Relaxed structures from a DFT study of the reaction H2O(g) + H* → OH* + H2(g) (exchange with a surface group; the molecule's H atom bonds to the surface group's H atom, and the rest of the molecule stays on the surface) at a surface Ga atom on otherwise clean GaN(11-20)

They can include metastable forms, forms that only their symmetry keeps from distorting, and reference structures, such as a clean host or a free molecule. Many lattices were held, and may come from another functional. Learned potentials proposed many of the starting structures, and made any amorphous part.

A slab (40 Ga, 18 H and 40 N atoms), relaxed in r2SCAN+rVV10 with the first 32 atoms held:
98
Lattice="11.0051 0 0 0 10.3482 0 0 0 27.5" pbc="T T F"
H 3.844 2.071 6
H 9.347 2.071 6
H 1.658 4.658 6
H 7.161 4.658 6
H 3.844 7.245 6
H 9.347 7.245 6
H 1.658 9.832 6
H 7.161 9.832 6
H 1.394 2.281 6.458
H 6.897 2.281 6.458
H 4.109 4.868 6.458
H 9.611 4.868 6.458
H 1.394 7.455 6.458
H 6.897 7.455 6.458
H 4.109 10.042 6.458
H 9.611 10.042 6.458
Ga 0.917 0 7.284
Ga 6.42 0 7.284
N 0.917 1.949 7.284
N 6.42 1.949 7.284
Ga 4.585 2.587 7.284
Ga 10.088 2.587 7.284
N 4.585 4.536 7.284
N 10.088 4.536 7.284
Ga 0.917 5.174 7.284
Ga 6.42 5.174 7.284
N 0.917 7.123 7.284
N 6.42 7.123 7.284
Ga 4.585 7.761 7.284
Ga 10.088 7.761 7.284
N 4.585 9.71 7.284
N 10.088 9.71 7.284
Ga 3.647 0.026 8.871
Ga 9.148 0.026 8.873
N 3.687 1.974 8.894
N 9.19 1.973 8.894
Ga 1.853 2.616 8.873
Ga 7.356 2.621 8.875
N 1.818 4.562 8.897
N 7.306 4.566 8.908
Ga 3.653 5.202 8.876
Ga 9.142 5.199 8.874
N 3.687 7.147 8.895
N 9.191 7.146 8.893
Ga 1.853 7.787 8.875
Ga 7.356 7.784 8.874
N 1.815 9.734 8.894
N 7.317 9.733 8.891
Ga 0.902 0.03 10.463
Ga 6.413 0.028 10.465
N 0.936 1.983 10.466
N 6.443 1.98 10.468
Ga 4.607 2.611 10.456
Ga 10.097 2.616 10.468
N 4.575 4.561 10.479
N 10.066 4.566 10.465
Ga 0.899 5.205 10.465
Ga 6.418 5.208 10.518
N 0.932 7.156 10.466
N 6.435 7.156 10.458
Ga 4.603 7.795 10.461
Ga 10.093 7.789 10.469
N 4.567 9.746 10.461
N 10.07 9.741 10.463
Ga 3.652 0.016 12.104
Ga 9.153 0.017 12.108
N 3.669 1.975 12.073
N 9.177 1.964 12.083
Ga 1.844 2.615 12.108
Ga 7.363 2.628 12.112
N 1.846 4.563 12.081
N 7.301 4.564 12.119
Ga 3.663 5.222 12.065
Ga 9.129 5.184 12.108
N 3.662 7.149 12.073
N 9.17 7.135 12.079
Ga 1.843 7.79 12.109
Ga 7.335 7.755 12.12
N 1.83 9.736 12.075
N 7.341 9.713 12.065
Ga 6.247 0.111 13.441
Ga 4.783 2.667 13.444
Ga 0.72 5.333 13.435
Ga 4.792 7.902 13.437
Ga 0.736 0.151 13.457
Ga 10.269 2.733 13.463
Ga 10.258 7.906 13.459
N 4.603 4.544 13.643
N 6.445 1.928 13.655
N 0.945 1.965 13.675
N 10.072 4.545 13.655
N 0.936 7.14 13.671
N 6.428 7.127 13.659
N 4.559 9.718 13.66
N 10.07 9.722 13.667
Ga 6.532 5.25 13.838
H 4.105 4.8 14.497
H 7.115 4.635 15.129

A slab (40 Ga, 20 H, 40 N and 1 O atoms), relaxed in r2SCAN+rVV10 with the first 32 atoms held:
101
Lattice="11.0051 0 0 0 10.3482 0 0 0 27.5" pbc="T T F"
H 3.844 2.071 6
H 9.347 2.071 6
H 1.658 4.658 6
H 7.161 4.658 6
H 3.844 7.245 6
H 9.347 7.245 6
H 1.658 9.832 6
H 7.161 9.832 6
H 1.394 2.281 6.458
H 6.897 2.281 6.458
H 4.109 4.868 6.458
H 9.611 4.868 6.458
H 1.394 7.455 6.458
H 6.897 7.455 6.458
H 4.109 10.042 6.458
H 9.611 10.042 6.458
Ga 0.917 0 7.284
Ga 6.42 0 7.284
N 0.917 1.949 7.284
N 6.42 1.949 7.284
Ga 4.585 2.587 7.284
Ga 10.088 2.587 7.284
N 4.585 4.536 7.284
N 10.088 4.536 7.284
Ga 0.917 5.174 7.284
Ga 6.42 5.174 7.284
N 0.917 7.123 7.284
N 6.42 7.123 7.284
Ga 4.585 7.761 7.284
Ga 10.088 7.761 7.284
N 4.585 9.71 7.284
N 10.088 9.71 7.284
Ga 3.648 0.022 8.875
Ga 9.15 0.025 8.874
N 3.687 1.973 8.895
N 9.19 1.973 8.894
Ga 1.854 2.614 8.874
Ga 7.357 2.613 8.874
N 1.815 4.561 8.899
N 7.314 4.559 8.897
Ga 3.649 5.209 8.874
Ga 9.147 5.203 8.872
N 9.188 7.148 8.892
N 3.694 7.151 8.898
Ga 1.858 7.784 8.878
Ga 7.353 7.789 8.876
N 1.813 9.734 8.894
N 7.317 9.736 8.893
Ga 0.906 0.026 10.468
Ga 6.407 0.025 10.466
N 0.933 1.982 10.466
N 6.438 1.98 10.467
Ga 4.599 2.607 10.463
Ga 10.096 2.615 10.466
N 4.57 4.56 10.478
N 10.06 4.567 10.468
Ga 0.896 5.206 10.466
Ga 6.409 5.213 10.467
N 0.924 7.155 10.466
N 6.438 7.156 10.463
Ga 4.597 7.796 10.498
Ga 10.089 7.791 10.47
N 4.569 9.749 10.461
N 10.069 9.744 10.466
Ga 3.631 5.253 12.048
Ga 9.153 0.019 12.111
N 3.664 1.962 12.077
N 9.171 1.968 12.081
Ga 1.844 2.607 12.107
Ga 7.348 2.594 12.112
N 7.312 4.543 12.086
N 1.834 4.557 12.089
Ga 9.141 5.2 12.107
N 9.152 7.145 12.079
N 3.678 7.165 12.069
Ga 1.861 7.78 12.106
Ga 7.31 7.791 12.132
N 1.831 9.73 12.078
N 7.335 9.736 12.075
Ga 3.669 10.329 12.128
Ga 0.742 0.146 13.459
Ga 6.217 0.099 13.46
Ga 4.749 2.634 13.47
Ga 10.27 2.733 13.455
Ga 0.718 5.331 13.452
Ga 6.325 5.37 13.487
Ga 10.25 7.914 13.452
N 4.598 4.52 13.643
N 6.439 1.939 13.679
N 0.941 1.964 13.673
N 10.057 4.546 13.665
N 0.923 7.143 13.672
N 6.403 7.169 13.67
N 4.55 9.715 13.691
N 10.069 9.729 13.671
Ga 4.601 7.818 13.763
H 4.13 4.997 14.435
O 3.69 6.831 15.035
H 2.752 7.074 15.012
H 7.169 3.951 15.169
H 7.336 4.64 15.439

A slab (40 Ga, 20 H, 40 N and 1 O atoms), relaxed in r2SCAN+rVV10 with the first 32 atoms held:
101
Lattice="11.0051 0 0 0 10.3482 0 0 0 27.5" pbc="T T F"
H 3.844 2.071 6
H 9.347 2.071 6
H 1.658 4.658 6
H 7.161 4.658 6
H 3.844 7.245 6
H 9.347 7.245 6
H 1.658 9.832 6
H 7.161 9.832 6
H 1.394 2.281 6.458
H 6.897 2.281 6.458
H 4.109 4.868 6.458
H 9.611 4.868 6.458
H 1.394 7.455 6.458
H 6.897 7.455 6.458
H 4.109 10.042 6.458
H 9.611 10.042 6.458
Ga 0.917 0 7.284
Ga 6.42 0 7.284
N 0.917 1.949 7.284
N 6.42 1.949 7.284
Ga 4.585 2.587 7.284
Ga 10.088 2.587 7.284
N 4.585 4.536 7.284
N 10.088 4.536 7.284
Ga 0.917 5.174 7.284
Ga 6.42 5.174 7.284
N 0.917 7.123 7.284
N 6.42 7.123 7.284
Ga 4.585 7.761 7.284
Ga 10.088 7.761 7.284
N 4.585 9.71 7.284
N 10.088 9.71 7.284
Ga 3.649 0.032 8.869
Ga 9.144 0.026 8.871
N 3.692 1.977 8.894
N 9.19 1.973 8.895
Ga 1.858 2.614 8.872
Ga 7.355 2.621 8.877
N 1.817 4.561 8.898
N 7.307 4.566 8.907
Ga 3.655 5.2 8.878
Ga 9.141 5.198 8.876
N 3.685 7.147 8.895
N 9.189 7.146 8.893
Ga 1.852 7.786 8.873
Ga 7.355 7.784 8.875
N 1.815 9.734 8.893
N 7.315 9.732 8.892
Ga 0.89 0.027 10.452
Ga 6.415 0.035 10.464
N 0.923 1.98 10.463
N 6.453 1.983 10.47
Ga 4.615 2.615 10.471
Ga 10.085 2.619 10.473
N 4.578 4.569 10.477
N 10.061 4.568 10.472
Ga 0.896 5.203 10.464
Ga 6.422 5.205 10.52
N 0.924 7.155 10.462
N 6.437 7.154 10.458
Ga 4.605 7.788 10.461
Ga 10.084 7.784 10.472
N 4.572 9.74 10.459
N 10.058 9.739 10.468
N 3.677 1.987 12.045
Ga 3.65 0.039 12.067
Ga 9.132 0.02 12.109
N 9.182 1.967 12.103
Ga 1.863 2.611 12.073
Ga 7.337 2.631 12.144
N 1.848 4.561 12.078
N 7.296 4.569 12.127
Ga 3.676 5.214 12.074
Ga 9.124 5.173 12.123
N 9.16 7.129 12.087
N 3.659 7.154 12.075
Ga 7.322 7.75 12.128
Ga 1.841 7.787 12.096
N 1.83 9.734 12.061
N 7.322 9.71 12.074
Ga 0.719 0.125 13.428
Ga 6.24 0.135 13.443
Ga 0.731 5.34 13.431
Ga 4.765 7.925 13.445
Ga 10.297 2.723 13.472
Ga 10.25 7.901 13.456
N 6.401 1.942 13.646
Ga 4.667 2.619 13.603
N 0.995 1.943 13.695
N 4.579 4.535 13.659
N 10.095 4.532 13.659
N 0.936 7.149 13.667
N 6.394 7.136 13.659
N 10.057 9.72 13.667
N 4.518 9.756 13.689
Ga 6.487 5.244 13.836
H 4.084 4.844 14.498
H 3.767 0.744 14.748
H 2.564 1.823 14.686
O 3.525 1.7 14.964
H 7.11 4.663 15.127

A slab (40 Ga, 20 H, 40 N and 1 O atoms), relaxed in r2SCAN+rVV10 with the first 32 atoms held:
101
Lattice="11.0051 0 0 0 10.3482 0 0 0 27.5" pbc="T T F"
H 3.844 2.071 6
H 9.347 2.071 6
H 1.658 4.658 6
H 7.161 4.658 6
H 3.844 7.245 6
H 9.347 7.245 6
H 1.658 9.832 6
H 7.161 9.832 6
H 1.394 2.281 6.458
H 6.897 2.281 6.458
H 4.109 4.868 6.458
H 9.611 4.868 6.458
H 1.394 7.455 6.458
H 6.897 7.455 6.458
H 4.109 10.042 6.458
H 9.611 10.042 6.458
Ga 0.917 0 7.284
Ga 6.42 0 7.284
N 0.917 1.949 7.284
N 6.42 1.949 7.284
Ga 4.585 2.587 7.284
Ga 10.088 2.587 7.284
N 4.585 4.536 7.284
N 10.088 4.536 7.284
Ga 0.917 5.174 7.284
Ga 6.42 5.174 7.284
N 0.917 7.123 7.284
N 6.42 7.123 7.284
Ga 4.585 7.761 7.284
Ga 10.088 7.761 7.284
N 4.585 9.71 7.284
N 10.088 9.71 7.284
Ga 3.646 0.025 8.871
Ga 9.151 0.024 8.875
N 3.686 1.973 8.893
N 9.189 1.973 8.894
Ga 1.851 2.615 8.874
Ga 7.358 2.62 8.873
N 1.815 4.562 8.898
N 7.307 4.566 8.906
Ga 3.648 5.201 8.873
Ga 9.145 5.204 8.874
N 3.686 7.146 8.896
N 9.197 7.149 8.895
Ga 1.851 7.787 8.878
Ga 7.362 7.783 8.873
N 1.816 9.735 8.894
N 7.317 9.732 8.891
Ga 0.906 0.026 10.468
Ga 6.413 0.026 10.464
N 0.937 1.982 10.466
N 6.438 1.979 10.464
Ga 4.601 2.607 10.456
Ga 10.099 2.611 10.468
N 4.564 4.56 10.48
N 10.068 4.562 10.466
Ga 0.899 5.211 10.466
Ga 6.409 5.205 10.506
N 0.944 7.159 10.474
N 6.424 7.154 10.457
Ga 4.592 7.797 10.466
Ga 10.101 7.791 10.486
N 4.565 9.747 10.465
N 10.074 9.745 10.461
Ga 3.651 0.007 12.115
Ga 9.169 0.008 12.116
N 3.661 1.97 12.076
N 9.178 1.968 12.084
Ga 1.833 2.609 12.113
Ga 7.366 2.623 12.1
N 1.83 4.56 12.088
N 7.296 4.56 12.104
Ga 3.643 5.227 12.058
Ga 9.126 5.202 12.085
N 9.18 7.144 12.058
N 3.673 7.153 12.096
Ga 1.824 7.794 12.143
Ga 7.356 7.755 12.086
N 1.829 9.74 12.088
N 7.346 9.715 12.062
Ga 6.263 0.121 13.438
Ga 4.776 2.658 13.438
Ga 0.71 5.349 13.439
Ga 4.826 7.896 13.445
Ga 0.705 0.143 13.459
Ga 10.254 2.746 13.474
N 4.593 4.541 13.635
Ga 10.153 7.863 13.623
N 6.446 1.94 13.653
N 0.926 1.968 13.674
N 10.038 4.57 13.685
N 0.901 7.149 13.675
N 6.489 7.123 13.689
N 4.585 9.71 13.663
N 10.05 9.725 13.682
Ga 6.499 5.212 13.796
H 4.095 4.796 14.489
H 8.019 7.133 14.713
H 9.159 6.024 14.877
O 8.982 6.991 14.995
H 7.121 4.644 15.1

A slab (40 Ga, 20 H, 40 N and 1 O atoms), relaxed in r2SCAN+rVV10 with the first 32 atoms held:
101
Lattice="11.0051 0 0 0 10.3482 0 0 0 27.5" pbc="T T F"
H 3.844 2.071 6
H 9.347 2.071 6
H 1.658 4.658 6
H 7.161 4.658 6
H 3.844 7.245 6
H 9.347 7.245 6
H 1.658 9.832 6
H 7.161 9.832 6
H 1.394 2.281 6.458
H 6.897 2.281 6.458
H 4.109 4.868 6.458
H 9.611 4.868 6.458
H 1.394 7.455 6.458
H 6.897 7.455 6.458
H 4.109 10.042 6.458
H 9.611 10.042 6.458
Ga 0.917 0 7.284
Ga 6.42 0 7.284
N 0.917 1.949 7.284
N 6.42 1.949 7.284
Ga 4.585 2.587 7.284
Ga 10.088 2.587 7.284
N 4.585 4.536 7.284
N 10.088 4.536 7.284
Ga 0.917 5.174 7.284
Ga 6.42 5.174 7.284
N 0.917 7.123 7.284
N 6.42 7.123 7.284
Ga 4.585 7.761 7.284
Ga 10.088 7.761 7.284
N 4.585 9.71 7.284
N 10.088 9.71 7.284
Ga 3.652 0.025 8.874
Ga 9.146 0.026 8.874
N 3.688 1.973 8.894
N 9.19 1.974 8.895
Ga 1.856 2.615 8.871
Ga 7.355 2.621 8.877
N 1.819 4.562 8.894
N 7.305 4.566 8.908
Ga 3.657 5.206 8.876
Ga 9.137 5.199 8.873
N 9.187 7.146 8.893
N 3.691 7.15 8.897
Ga 1.858 7.787 8.868
Ga 7.352 7.785 8.878
N 1.815 9.734 8.894
N 7.317 9.734 8.892
Ga 0.898 0.034 10.457
Ga 6.418 0.027 10.471
N 0.932 1.986 10.463
N 6.448 1.981 10.472
Ga 4.611 2.61 10.456
Ga 10.091 2.616 10.47
N 4.578 4.56 10.474
N 10.059 4.568 10.47
Ga 0.891 5.2 10.452
Ga 6.421 5.211 10.522
N 0.912 7.153 10.455
N 6.446 7.157 10.465
Ga 4.612 7.795 10.477
Ga 10.075 7.793 10.472
N 4.573 9.748 10.462
N 10.065 9.745 10.47
N 3.658 7.157 12.048
Ga 1.854 7.794 12.045
Ga 3.665 0.011 12.111
Ga 9.147 0.016 12.121
N 3.669 1.975 12.068
N 9.175 1.965 12.091
Ga 1.852 2.616 12.096
Ga 7.355 2.63 12.125
N 1.848 4.566 12.066
N 7.298 4.569 12.129
Ga 3.67 5.235 12.053
Ga 9.119 5.19 12.115
N 9.175 7.142 12.104
N 1.83 9.737 12.068
N 7.34 9.714 12.077
Ga 7.303 7.757 12.157
Ga 6.219 0.101 13.441
Ga 0.746 0.169 13.441
Ga 4.777 2.669 13.448
Ga 0.729 5.31 13.416
Ga 10.268 2.741 13.459
Ga 10.279 7.912 13.461
N 4.587 4.543 13.637
Ga 4.66 7.859 13.583
N 6.436 1.922 13.657
N 0.95 1.981 13.672
N 10.076 4.557 13.662
N 0.984 7.136 13.682
N 6.366 7.139 13.661
N 4.537 9.73 13.68
N 10.093 9.723 13.677
Ga 6.504 5.273 13.845
H 4.091 4.833 14.481
H 2.295 7.268 14.556
O 3.274 7.231 14.966
H 7.097 4.634 15.125
H 3.285 7.817 15.734

A slab (40 Ga, 18 H, 40 N and 1 O atoms), relaxed in r2SCAN+rVV10 with the first 32 atoms held:
99
Lattice="11.0051 0 0 0 10.3482 0 0 0 27.5" pbc="T T F"
H 3.844 2.071 6
H 9.347 2.071 6
H 1.658 4.658 6
H 7.161 4.658 6
H 3.844 7.245 6
H 9.347 7.245 6
H 1.658 9.832 6
H 7.161 9.832 6
H 1.394 2.281 6.458
H 6.897 2.281 6.458
H 4.109 4.868 6.458
H 9.611 4.868 6.458
H 1.394 7.455 6.458
H 6.897 7.455 6.458
H 4.109 10.042 6.458
H 9.611 10.042 6.458
Ga 0.917 0 7.284
Ga 6.42 0 7.284
N 0.917 1.949 7.284
N 6.42 1.949 7.284
Ga 4.585 2.587 7.284
Ga 10.088 2.587 7.284
N 4.585 4.536 7.284
N 10.088 4.536 7.284
Ga 0.917 5.174 7.284
Ga 6.42 5.174 7.284
N 0.917 7.123 7.284
N 6.42 7.123 7.284
Ga 4.585 7.761 7.284
Ga 10.088 7.761 7.284
N 4.585 9.71 7.284
N 10.088 9.71 7.284
Ga 3.648 0.022 8.875
Ga 9.15 0.024 8.875
N 3.686 1.973 8.895
N 9.19 1.973 8.894
Ga 1.854 2.614 8.874
Ga 7.357 2.613 8.874
N 1.815 4.561 8.899
N 7.316 4.559 8.896
Ga 3.65 5.209 8.873
Ga 9.149 5.204 8.872
N 9.188 7.149 8.893
N 3.695 7.151 8.898
Ga 1.858 7.784 8.878
Ga 7.353 7.789 8.876
N 1.813 9.733 8.895
N 7.317 9.736 8.894
Ga 0.906 0.025 10.469
Ga 6.406 0.025 10.467
N 0.934 1.982 10.466
N 6.437 1.98 10.466
Ga 4.597 2.606 10.464
Ga 10.096 2.614 10.467
N 4.57 4.559 10.478
N 10.062 4.566 10.468
Ga 0.897 5.206 10.467
Ga 6.407 5.214 10.461
N 0.925 7.154 10.467
N 6.438 7.157 10.463
Ga 4.596 7.798 10.499
Ga 10.09 7.792 10.472
N 4.567 9.75 10.462
N 10.069 9.744 10.467
Ga 3.63 5.252 12.049
Ga 9.152 0.019 12.112
N 3.664 1.963 12.081
N 9.17 1.968 12.081
Ga 1.842 2.604 12.111
Ga 7.347 2.591 12.113
N 7.315 4.54 12.081
N 1.834 4.555 12.091
Ga 9.144 5.199 12.107
N 9.153 7.144 12.08
N 3.677 7.163 12.069
Ga 1.859 7.78 12.107
Ga 7.315 7.793 12.129
N 1.83 9.73 12.08
N 7.335 9.735 12.075
Ga 3.669 10.33 12.13
Ga 0.742 0.145 13.463
Ga 6.217 0.096 13.462
Ga 4.754 2.632 13.472
Ga 10.266 2.732 13.459
Ga 0.719 5.329 13.454
Ga 6.316 5.379 13.457
Ga 10.251 7.912 13.456
N 4.603 4.518 13.648
N 6.44 1.934 13.675
N 0.937 1.964 13.675
N 10.057 4.546 13.663
N 0.924 7.141 13.673
N 6.4 7.169 13.665
N 4.55 9.712 13.692
N 10.069 9.727 13.67
Ga 4.595 7.817 13.765
H 4.135 4.997 14.439
O 3.691 6.822 15.034
H 2.753 7.065 15.016
